Relaxed structures: La2AgAs2O

In La2AgAs2O, a fraction x of the O atoms was replaced by S. Every composition used one cell of 12 atoms with 2 of these sites, and the atoms and the lattice relaxed.

La4Ag2As4SO (Cm), relaxed in PBEsol (VASP):
{"group": "Cm", "cell": {"a": 15.712, "b": 4.503, "c": 10.939, "beta": 134.03}, "sites": [["Ag", "2a", 0.119, 0.5, 0.3511], ["Ag", "2a", 0.3841, 0, 0.6432], ["As", "2a", 0.0464, 0.5, 0.6407], ["As", "2a", 0.1579, 0, 0.2792], ["As", "2a", 0.3447, 0.5, 0.7239], ["As", "2a", 0.4492, 0, 0.3423], ["La", "2a", 0.1229, 0, 0.9645], ["La", "2a", 0.1617, 0, 0.5946], ["La", "2a", 0.328, 0.5, 0.3713], ["La", "2a", 0.3916, 0.5, 0.0865], ["O", "2a", 0.2142, 0.5, 0.0769], ["S", "2a", 0.2802, 0, 0.9259]]}

La4Ag2As4SO (Cm), relaxed in r2SCAN (VASP):
{"group": "Cm", "cell": {"a": 16.028, "b": 4.465, "c": 11.185, "beta": 133.2}, "sites": [["Ag", "2a", 0.1195, 0.5, 0.8773], ["Ag", "2a", 0.3694, 0, 0.1078], ["As", "2a", 0.0464, 0.5, 0.4339], ["As", "2a", 0.153, 0, 0.0397], ["As", "2a", 0.3384, 0.5, 0.958], ["As", "2a", 0.4618, 0, 0.5544], ["La", "2a", 0.0884, 0, 0.256], ["La", "2a", 0.1771, 0, 0.7087], ["La", "2a", 0.3357, 0.5, 0.2791], ["La", "2a", 0.3835, 0.5, 0.7238], ["O", "2a", 0.3083, 0, 0.686], ["S", "2a", 0.2184, 0.5, 0.3753]]}

La2AgAs2S (C2/m), relaxed in PBEsol (VASP):
{"group": "C2/m", "cell": {"a": 15.744, "b": 4.606, "c": 10.706, "beta": 131.4}, "sites": [["Ag", "4i", 0.1132, 0.5, 0.3417], ["As", "4i", 0.0491, 0.5, 0.6502], ["As", "4i", 0.1624, 0, 0.2829], ["La", "4i", 0.0991, 0, 0.9229], ["La", "4i", 0.1593, 0, 0.5923], ["S", "4i", 0.2145, 0.5, 0.0709]]}

La2AgAs2S (C2/m), relaxed in r2SCAN (VASP):
{"group": "C2/m", "cell": {"a": 15.941, "b": 4.65, "c": 10.853, "beta": 130.68}, "sites": [["Ag", "4i", 0.1059, 0.5, 0.3296], ["As", "4i", 0.0483, 0.5, 0.6461], ["As", "4i", 0.1577, 0, 0.2787], ["La", "4i", 0.1018, 0, 0.9258], ["La", "4i", 0.1619, 0, 0.5927], ["S", "4i", 0.2143, 0.5, 0.0736]]}
